Relaxed surfaces of Pt5P5S5Cl2H (Cc)

Miller indices refer to the conventional cell with roughly a = 47.0 Å, b = 5.6 Å, c = 5.7 Å, beta = 95.0°. A slab's termination, or an adsorbate's site, needn't be the most stable one. Unless it was free, the lattice is the bulk crystal's, which may come from another functional.

A (100) slab (4 Cl, 2 H, 10 P, 10 Pt and 10 S atoms), relaxed in r2SCAN with the first 16 atoms held:
36
Lattice="5.6132 0 0 0 5.6644 0 0 0 34.6733" pbc="T T F"
S 3.574 2.811 13.036
S 2.04 5.643 13.036
Pt 4.23 0.627 13.624
Pt 1.383 3.459 13.624
P 0.736 1.328 14.049
P 4.877 4.16 14.049
H 1.049 1.048 15.407
H 4.564 3.881 15.407
S 3.585 1.646 17.388
S 2.029 4.478 17.388
Pt 1.37 2.279 17.979
Pt 4.244 5.111 17.979
P 0.742 0.15 18.432
P 4.871 2.982 18.432
Cl 4.438 2.659 20.418
Cl 1.176 5.491 20.418
S 2.032 1.861 7.107
S 3.582 4.693 7.107
Pt 4.241 2.497 7.7
Pt 1.372 5.329 7.7
P 4.872 0.368 8.136
P 0.741 3.201 8.136
Cl 4.432 0.044 10.123
Cl 1.181 2.876 10.123
S 2.039 2.542 23.327
S 3.574 5.375 23.327
Pt 1.387 0.348 23.915
Pt 4.226 3.18 23.915
P 4.871 1.047 24.338
P 0.743 3.88 24.338
P 4.871 0.676 26.552
P 0.742 3.508 26.552
Pt 1.387 1.375 26.972
Pt 4.226 4.208 26.972
S 3.571 2.015 27.56
S 2.042 4.847 27.56

A (010) slab (20 Cl, 10 H, 50 P, 50 Pt and 50 S atoms), relaxed in r2SCAN:
180
Lattice="5.6644 0 0 7.2904 46.8362 0 0 0 29.5336" pbc="T T F"
S 1.383 5.42 7.038
S 3.726 15.767 6.987
S 5.949 19.765 6.978
S 10.443 46.3 7.114
S 5.599 9.628 7.165
Pt 7.213 16.264 7.82
Pt 8.126 19.27 7.815
Pt 4.876 5.891 7.85
Pt 3.411 10.185 7.936
Pt 8.256 46.826 7.92
Cl 6.616 12.684 7.985
Cl 4.162 2.457 8.088
H 2.51 7.752 8.147
P 4.426 0.42 8.426
P 2.679 6.341 8.376
P 6.871 10.664 8.413
P 5 16.657 8.36
P 4.674 18.883 8.357
S 5.049 28.897 9.843
S 7.384 39.205 9.81
S 9.597 43.224 9.8
P 5.511 6.363 9.885
P 4.055 10.747 9.941
P 7.874 16.658 9.873
P 7.464 18.896 9.871
S 6.713 22.831 9.898
S 9.245 33.136 9.937
P 1.603 0.425 9.955
H 5.174 7.735 10.055
Cl 1.238 2.399 10.328
Cl 3.689 12.733 10.252
Pt 1.968 5.945 10.522
Pt 4.322 16.228 10.514
Pt 5.352 19.328 10.507
Pt 6.176 10.293 10.557
Pt 10.875 39.716 10.63
Pt 11.772 42.734 10.632
Pt 11.015 46.804 10.551
Pt 4.529 23.358 10.699
Pt 8.546 29.365 10.659
Pt 7.059 33.691 10.712
Cl 7.729 25.837 10.82
Cl 10.253 36.178 10.81
H 6.163 31.206 11.004
S 4.142 5.379 11.181
S 2.697 9.714 11.209
S 6.515 15.679 11.168
S 3.163 19.865 11.169
P 7.99 23.809 11.195
P 6.347 29.795 11.195
P 10.518 34.152 11.199
P 8.661 40.102 11.172
P 8.32 42.332 11.171
S 7.526 46.211 11.201
S 1.32 5.345 12.732
S 3.693 15.645 12.732
S 5.985 19.898 12.727
P 5.167 23.857 12.723
P 9.18 29.797 12.703
P 7.698 34.211 12.731
P 11.536 40.094 12.689
P 11.115 42.326 12.686
S 5.54 9.71 12.778
S 10.367 46.211 12.764
H 8.844 31.167 12.894
Cl 4.802 25.838 13.054
Cl 7.33 36.193 13.066
Pt 7.293 23.411 13.333
Pt 5.643 29.374 13.337
Pt 9.825 33.756 13.34
Pt 7.992 39.679 13.332
Pt 8.995 42.744 13.33
Pt 4.803 5.943 13.38
Pt 3.342 10.336 13.403
Pt 7.165 16.254 13.372
Pt 8.175 19.299 13.373
Pt 8.172 46.82 13.401
Cl 4.08 2.415 13.579
Cl 6.53 12.77 13.57
H 2.383 7.723 13.727
P 4.414 0.433 14.025
P 2.665 6.361 14.03
P 6.873 10.79 14.023
P 5.026 16.667 14.024
P 4.65 18.884 14.023
S 3.807 22.823 13.981
S 7.818 28.788 13.98
S 6.345 33.155 13.976
S 10.185 39.103 13.971
S 6.806 43.302 13.977
P 1.582 0.433 15.508
P 5.498 6.361 15.504
P 4.041 10.79 15.511
P 7.858 16.667 15.51
P 7.482 18.884 15.51
S 6.639 22.823 15.552
S 4.985 28.788 15.554
S 9.177 33.155 15.557
S 7.353 39.103 15.562
S 9.638 43.302 15.557
H 5.215 7.723 15.806
Cl 1.248 2.415 15.955
Cl 3.698 12.77 15.963
Pt 6.174 10.336 16.13
Pt 11.005 46.82 16.133
Pt 1.97 5.943 16.154
Pt 4.333 16.254 16.162
Pt 5.343 19.299 16.161
Pt 4.461 23.411 16.2
Pt 8.476 29.374 16.197
Pt 6.993 33.756 16.194
Pt 10.825 39.679 16.201
Pt 11.827 42.744 16.204
Cl 7.635 25.838 16.479
Cl 10.162 36.193 16.468
H 6.011 31.167 16.64
S 4.152 5.345 16.802
S 2.708 9.71 16.756
S 6.525 15.645 16.802
S 3.153 19.898 16.807
P 7.999 23.857 16.811
P 6.348 29.797 16.83
P 10.531 34.211 16.802
P 8.704 40.094 16.844
P 8.283 42.326 16.847
S 7.535 46.211 16.77
S 5.529 9.714 18.324
P 5.157 23.809 18.339
P 9.179 29.795 18.339
P 7.686 34.152 18.335
S 10.358 46.211 18.333
S 1.31 5.379 18.353
S 3.683 15.679 18.365
S 5.995 19.865 18.364
P 11.494 40.102 18.362
P 11.152 42.332 18.363
H 8.995 31.206 18.53
Cl 4.897 25.837 18.714
Cl 7.421 36.178 18.724
Pt 7.361 23.358 18.835
Pt 9.891 33.691 18.821
Pt 5.714 29.365 18.875
Pt 8.043 39.716 18.903
Pt 8.94 42.734 18.902
Pt 4.8 5.945 19.012
Pt 3.344 10.293 18.977
Pt 7.154 16.228 19.02
Pt 8.184 19.328 19.026
Pt 8.183 46.804 18.982
Cl 4.07 2.399 19.206
Cl 6.521 12.733 19.282
H 2.342 7.735 19.478
P 4.435 0.425 19.578
P 2.678 6.363 19.648
P 6.887 10.747 19.592
S 3.88 22.831 19.635
S 6.413 33.136 19.597
P 5.042 16.658 19.66
P 4.632 18.896 19.663
S 7.881 28.897 19.691
S 10.216 39.205 19.724
S 6.764 43.224 19.733
P 1.593 0.42 21.108
P 4.039 10.664 21.12
P 5.511 6.341 21.158
P 7.833 16.657 21.173
P 7.506 18.883 21.176
Cl 1.33 2.457 21.446
H 5.342 7.752 21.386
Cl 3.784 12.684 21.549
Pt 6.243 10.185 21.597
Pt 11.089 46.826 21.613
Pt 2.044 5.891 21.683
Pt 4.381 16.264 21.714
Pt 5.294 19.27 21.719
S 2.767 9.628 22.368
S 7.611 46.3 22.419
S 4.215 5.42 22.496
S 6.558 15.767 22.547
S 3.117 19.765 22.555

A (100) slab (4 Cl, 2 H, 10 P, 10 Pt and 10 S atoms), relaxed in r2SCAN with the first 16 atoms held:
36
Lattice="5.6132 0 0 0 5.6644 0 0 0 34.7288" pbc="T T F"
P 4.871 1.356 12.507
P 0.742 4.188 12.507
Cl 4.438 1.033 14.493
Cl 1.176 3.865 14.493
S 2.04 0.891 17.399
S 3.573 3.723 17.399
Pt 4.226 1.529 17.988
Pt 1.387 4.361 17.988
P 0.742 2.229 18.415
P 4.872 5.062 18.415
P 0.742 1.86 20.63
P 4.872 4.692 20.63
Pt 4.228 2.56 21.057
Pt 1.385 5.392 21.057
S 3.57 0.369 21.638
S 2.044 3.201 21.638
S 3.571 1.169 7.124
S 2.042 4.001 7.124
Pt 1.383 1.82 7.708
Pt 4.23 4.652 7.708
P 4.877 2.521 8.126
P 0.736 5.353 8.126
H 4.565 2.242 9.485
H 1.048 5.074 9.485
S 3.584 0.02 11.469
S 2.029 2.852 11.469
Pt 1.37 0.654 12.059
Pt 4.243 3.486 12.059
S 0.773 1.022 24.602
S 4.84 3.854 24.602
Pt 4.176 1.658 25.189
Pt 1.438 4.49 25.189
P 2.064 2.362 25.632
P 3.549 5.194 25.632
Cl 1.617 2.029 27.611
Cl 3.996 4.861 27.611

A (710) slab (12 Cl, 6 H, 30 P, 30 Pt and 30 S atoms), relaxed in r2SCAN with the first 49 atoms held:
108
Lattice="5.6644 0 0 3.6452 30.5677 0 0 0 29.7033" pbc="T T F"
P 3.347 24.151 11.876
Pt 5.392 10.29 12.085
Pt 5.478 23.409 12.098
S 7.662 22.537 12.223
Pt 1.529 6.113 12.289
P 5.206 16.014 12.382
Pt 7.333 15.268 12.577
S 3.865 14.393 12.71
Pt 7.13 28.515 12.788
S 3.201 10.311 12.963
H 3.068 24.99 12.988
P 5.062 6.025 13.058
S 4.83 21.551 13.398
P 5.001 28.459 13.56
S 6.697 13.399 13.895
Cl 4.885 17.254 13.993
S 6.034 9.331 14.132
P 2.229 5.071 14.194
Pt 2.56 8.462 14.263
Pt 2.646 21.579 14.279
Pt 4.361 4.33 14.414
S 0.891 3.459 14.536
P 4.692 7.722 14.481
Cl 4.678 30.259 14.505
P 7.834 27.505 14.697
Pt 4.501 13.42 14.779
Pt 4.298 26.754 14.887
P 6.179 21.489 15.048
S 6.497 25.878 15.012
P 2.374 13.358 15.548
P 1.86 6.769 15.618
S 3.723 2.473 15.711
H 5.9 22.731 15.681
P 3.347 20.543 16.176
S 3.665 24.878 16.204
Cl 7.51 28.748 16.306
Pt 5.392 6.682 16.385
Pt 5.478 19.801 16.398
Cl 2.052 15.16 16.489
S 7.662 18.929 16.523
Pt 1.529 2.505 16.589
P 5.206 12.407 16.683
Pt 1.669 11.66 16.877
S 3.865 10.785 17.011
Pt 7.13 24.907 17.089
S 3.201 6.704 17.263
H 3.068 21.382 17.289
P 5.062 2.417 17.358
P 5.001 24.851 17.861
S 3.757 9.908 7.115
S 5.748 1.641 7.691
Pt 1.586 9.75 8.079
Pt 3.566 1.517 8.645
P 5.035 9.689 8.736
S 4.884 25.493 9.202
P 1.359 1.503 9.303
S 6.755 17.103 9.607
S 5.98 12.957 9.72
P 2.25 8.695 9.883
Pt 2.496 12.044 10.039
Pt 4.36 7.96 10.096
Pt 8.372 25.236 10.106
S 0.886 7.113 10.236
P 4.707 11.38 10.179
Cl 1.096 3.271 10.379
P 4.205 0.512 10.465
Pt 4.561 16.981 10.554
Pt 4.308 30.347 10.626
S 6.486 29.468 10.713
P 6.177 25.158 10.8
P 2.359 16.97 11.227
P 1.842 10.397 11.33
S 3.729 6.08 11.41
H 6.017 26.314 11.622
S 3.667 28.448 11.914
Cl 3.831 1.761 12.042
Cl 7.783 18.749 12.279
S 4.821 17.95 17.72
S 6.686 9.779 18.175
Cl 4.878 13.657 18.285
S 6.037 5.693 18.438
P 2.203 1.441 18.513
Pt 2.558 4.856 18.604
Pt 2.65 17.968 18.593
Pt 4.413 0.79 18.679
P 4.668 4.121 18.809
Cl 4.614 26.56 18.892
Pt 4.362 23.125 19.027
P 7.823 23.799 18.96
S 4.574 30.439 18.993
Pt 4.51 9.783 19.06
S 6.551 22.191 19.235
P 6.192 17.898 19.345
P 2.386 9.722 19.806
P 1.877 3.131 19.959
H 5.847 19.067 20.067
P 3.36 16.937 20.511
Pt 5.328 3.074 20.618
Pt 5.559 16.258 20.642
Cl 7.549 25.02 20.613
Cl 2.016 11.438 20.839
P 5.211 8.678 20.93
Pt 1.75 8.011 20.999
S 2.061 15.375 20.982
S 3.935 7.088 21.272
S 3.15 2.905 21.581
H 3.167 17.876 21.558
Cl 4.961 9.935 22.562

A (510) slab (12 Cl, 6 H, 30 P, 30 Pt and 30 S atoms), relaxed in r2SCAN with the first 49 atoms held:
108
Lattice="5.6644 0 0 3.6452 27.3008 0 0 0 30.4024" pbc="T T F"
S 4.83 27.172 11.925
Pt 7.333 20.839 12.103
P 4.188 5.956 12.27
S 3.723 11.583 12.399
Pt 5.392 15.846 12.401
S 3.865 19.996 12.373
Pt 6.317 5.245 12.575
Pt 4.665 0.039 12.79
S 2.852 4.399 12.837
Cl 4.885 23.023 13.189
Pt 7.194 11.753 13.261
S 3.201 16.005 13.265
P 2.534 0.071 13.564
Cl 3.865 7.437 13.663
S 6.697 19.201 13.699
H 2.255 1.397 13.993
P 5.062 11.786 14.034
S 5.684 3.599 14.171
S 6.034 15.221 14.574
Pt 4.501 19.361 14.569
Pt 2.56 14.384 14.841
P 9.012 26.615 14.827
Pt 3.485 3.768 15.041
P 4.692 13.687 15.173
Pt 5.478 25.917 15.163
P 2.229 11.024 15.306
P 8.038 19.421 15.339
S 7.662 25.076 15.424
Pt 4.361 10.327 15.641
H 5.087 0.318 15.793
P 1.356 3.834 15.812
S 6.555 9.486 15.898
Cl 7.717 21.348 15.984
P 1.86 12.925 16.445
Cl 1.033 5.76 16.461
P 5.206 18.66 16.609
S 4.83 24.287 16.74
Pt 7.333 17.953 16.918
P 4.188 3.071 17.085
S 3.723 8.698 17.213
Pt 5.392 12.96 17.216
S 3.865 17.111 17.188
Pt 0.653 2.36 17.39
Pt 8.31 24.454 17.605
S 2.852 1.514 17.652
Cl 4.885 20.138 18.004
Pt 1.529 8.867 18.076
S 3.201 13.12 18.08
Cl 3.865 4.552 18.477
S 1.251 3.027 7.167
S 3.756 14.683 7.555
Pt 4.747 2.977 8.11
Pt 7.249 14.68 8.531
P 2.547 3.052 8.792
S 6.766 22.179 8.897
P 5.033 14.724 9.189
S 5.732 6.542 9.349
H 2.371 4.352 9.37
S 5.98 18.106 9.645
Pt 4.579 22.206 9.865
P 5.379 2.242 10.065
Pt 2.495 17.255 10.105
Pt 3.54 6.581 10.297
P 4.707 16.621 10.348
Pt 1.836 1.552 10.374
P 2.248 13.924 10.478
P 8.038 22.311 10.513
S 4.007 0.713 10.619
Pt 4.357 13.231 10.805
H 5.039 3.297 10.954
P 1.337 6.705 10.964
S 6.548 12.417 11.077
Cl 7.789 24.234 11.272
P 7.506 15.833 11.64
Cl 6.763 8.635 11.709
P 5.221 21.534 11.832
P 6.191 24.483 18.362
S 6.686 16.302 18.497
P 5.079 8.891 18.837
H 5.839 25.745 18.909
S 5.673 0.717 18.978
S 6.04 12.3 19.398
Pt 4.51 16.444 19.37
Pt 2.563 11.498 19.69
P 3.364 23.7 19.652
Pt 3.491 0.891 19.847
Pt 5.562 23.046 19.882
P 4.674 10.801 20.006
P 2.212 8.114 20.141
P 2.386 16.502 20.116
S 7.734 22.224 20.344
Pt 4.425 7.496 20.401
P 1.366 0.964 20.597
H 8.854 24.788 20.566
S 0.937 6.636 20.854
Cl 7.681 18.36 20.865
Cl 0.982 2.828 21.323
P 1.883 10.009 21.301
P 5.211 15.648 21.391
Pt 7.414 15.001 21.565
P 4.185 0.107 21.876
Pt 5.334 10.057 21.96
S 3.934 14.131 21.978
Pt 4.373 26.76 22.039
S 6.557 25.873 22.404
Cl 4.959 17.147 22.805
S 3.157 10.044 22.938
Cl 3.916 1.595 23.295
